Relaxed crystal structures

Ba5Bi2O2 (P4/mmm), relaxed in r2SCAN+rVV10:
{"group": "P4/mmm", "cell": {"a": 5.361, "c": 10.604}, "sites": [["Ba", "1a", 0, 0, 0], ["Ba", "4i", 0, 0.5, 0.28], ["Bi", "1c", 0.5, 0.5, 0], ["Bi", "1d", 0.5, 0.5, 0.5], ["O", "2g", 0, 0, 0.2409]]}

Ba5Bi2O2 (C2/m), relaxed in r2SCAN+rVV10:
{"group": "C2/m", "cell": {"a": 14.108, "b": 5.568, "c": 8.103, "beta": 104.76}, "sites": [["Ba", "2c", 0, 0, 0.5], ["Ba", "4i", 0.1435, 0, 0.076], ["Ba", "4i", 0.3258, 0, 0.604], ["Bi", "4i", 0.4014, 0, 0.2024], ["O", "4i", 0.1611, 0, 0.3906]]}

BaSnF6 (R-3m), relaxed in r2SCAN+rVV10:
{"group": "R-3m", "cell": {"a": 7.467, "c": 7.369}, "sites": [["Ba", "3a", 0, 0, 0], ["Sn", "3b", 0, 0, 0.5], ["F", "18h", 0.1196, 0.2392, 0.6654]]}
